Relaxed structures from a DFT study of the aqueous half-reaction [MoOF2(OH)3]²⁻ + H⁺ + e⁻ ⇌ [MoF2(OH)4]²⁻

They can include metastable forms and fragments. Learned potentials proposed many of the starting structures.

A dissolved species (2 F, 1 H, 1 Mo and 3 O atoms, charge -2, doublet), relaxed in B3LYP-D4 in a continuum of water:
7
pbc="F F F"
Mo 0.369 -0.211 0.127
F 1.364 1.215 1.167
F -0.837 -1.43 -0.958
O 0.24 -1.247 1.547
O -1.031 1.179 -0.153
O 1.669 -0.341 -1.057
H -1.775 0.835 -0.674

A dissolved species (2 F, 3 H, 1 Mo and 4 O atoms, charge -2, doublet), relaxed in B3LYP-D4 in a continuum of water:
10
pbc="F F F"
Mo -0.344 0.086 0.287
F 0.795 1.262 -1.018
F -1.022 1.921 0.817
O 0.42 -1.491 -0.659
O -1.123 -0.687 1.603
O -1.753 0.097 -1.13
O 1.394 0.313 1.361
H 1.318 -1.701 -0.357
H -1.689 -0.652 -1.742
H 2.005 0.851 0.838

A dissolved species (2 F, 3 H, 1 Mo and 4 O atoms, charge -2, doublet), relaxed in B3LYP-D4 in a continuum of water:
10
pbc="F F F"
Mo -0.004 -0.235 0.288
F 0.261 0.264 -1.728
F -0.124 -2.083 -0.54
O -0.523 -0.787 1.824
O -1.924 0.249 -0.264
O 1.979 -0.485 0.358
O 0.383 1.673 0.702
H 2.255 -1.341 -0.005
H -0.387 2.246 0.566
H -1.917 0.498 -1.2

A dissolved species (2 F, 3 H, 1 Mo and 4 O atoms, charge -2, doublet), relaxed in B3LYP-D4 in a continuum of water:
10
pbc="F F F"
Mo 0.164 0.331 0.36
F -1.61 -0.745 0.005
F -0.773 1.045 1.971
O 0.7 -0.631 -1.343
O -0.811 1.768 -0.677
O 0.605 -1.283 1.495
O 1.673 1.128 0.494
H -0.04 -1.182 -1.64
H -0.796 1.613 -1.633
H 0.888 -2.045 0.968

A dissolved species with 12 outer waters (2 F, 27 H, 1 Mo and 16 O atoms, charge -2, doublet), relaxed in B3LYP-D4 in a continuum of water:
46
pbc="F F F"
Mo -0.998 -0.368 0.24
F -0.136 0.579 -1.605
F -1.382 -1.738 -1.189
O -1.763 -1.224 1.486
O -2.589 0.706 -0.414
O 0.885 -1.03 0.419
O -0.357 1.242 1.179
H 1.176 -1.732 -0.203
H -0.958 2.012 1.129
H -2.73 0.675 -1.379
O -4.884 0.115 0.914
H -4.055 0.325 0.412
H -5.545 0.726 0.557
O -2.428 3.174 0.587
H -2.608 2.296 0.153
H -3.077 3.235 1.304
O 1.948 -2.905 -1.445
H 1.903 -2.174 -2.119
H 2.891 -3.066 -1.295
O 1.721 -0.735 -3.054
H 2.581 -0.335 -2.787
H 1.042 -0.248 -2.532
O 1.636 -1.744 2.893
H 2.604 -1.719 2.904
H 1.385 -1.515 1.955
O 1.347 2.73 -1.159
H 0.749 1.97 -1.367
H 1.809 2.918 -1.989
O -2.151 0.784 -3.319
H -2.233 1.707 -3.6
H -1.321 0.753 -2.787
O 0.464 0.664 3.691
H 0.179 0.939 2.781
H 0.93 -0.188 3.531
O 2.871 0.843 0.289
H 2.402 1.606 -0.116
H 2.161 0.155 0.371
O -1.939 0.035 4.85
H -1.911 0.401 5.746
H -1.058 0.264 4.458
O 4.136 0.165 -2.031
H 3.745 0.415 -1.153
H 4.505 0.988 -2.385
O -0.478 -4.281 -1.307
H 0.461 -4.012 -1.372
H -0.928 -3.411 -1.242

A dissolved species with 12 outer waters (2 F, 27 H, 1 Mo and 16 O atoms, charge -2, doublet), relaxed in B3LYP-D4 in a continuum of water:
46
pbc="F F F"
Mo 0.273 -0.12 -0.676
F 0.727 1.149 -2.281
F 0.321 -1.507 -2.149
O -0.299 -1.21 0.517
O -1.643 0.417 -1.227
O 2.225 -0.338 -0.531
O 0.38 1.527 0.464
H 2.808 0.456 -0.46
H -0.503 1.918 0.594
H -1.692 1.113 -1.909
O -2.516 -3.005 0.446
H -1.701 -2.48 0.573
H -3.014 -2.472 -0.216
O 2.055 3.603 0.205
H 1.41 2.852 0.314
H 2.094 4.028 1.075
O 4.054 1.762 -0.291
H 4.435 1.47 0.568
H 3.437 2.497 -0.069
O -3.506 -1.399 -1.589
H -2.838 -0.656 -1.459
H -4.372 -0.974 -1.671
O -2.656 1.631 1.007
H -2.398 1.008 1.716
H -2.383 1.168 0.176
O 5.011 0.657 2.091
H 4.233 0.045 2.177
H 4.953 1.246 2.858
O -1.579 -0.304 2.842
H -2.1 -0.969 3.316
H -1.185 -0.777 2.078
O 0.99 0.92 3.058
H 0.834 1.206 2.122
H 0.148 0.477 3.281
O -1.682 -4.875 -1.504
H -1.678 -4.225 -2.242
H -1.956 -4.322 -0.739
O -1.756 -2.722 -3.338
H -0.97 -2.263 -2.963
H -2.506 -2.292 -2.875
O 2.808 -0.964 2.113
H 2.157 -0.368 2.555
H 2.59 -0.858 1.156
O -1.277 2.497 -3.283
H -0.425 2.092 -2.983
H -1.306 3.363 -2.849
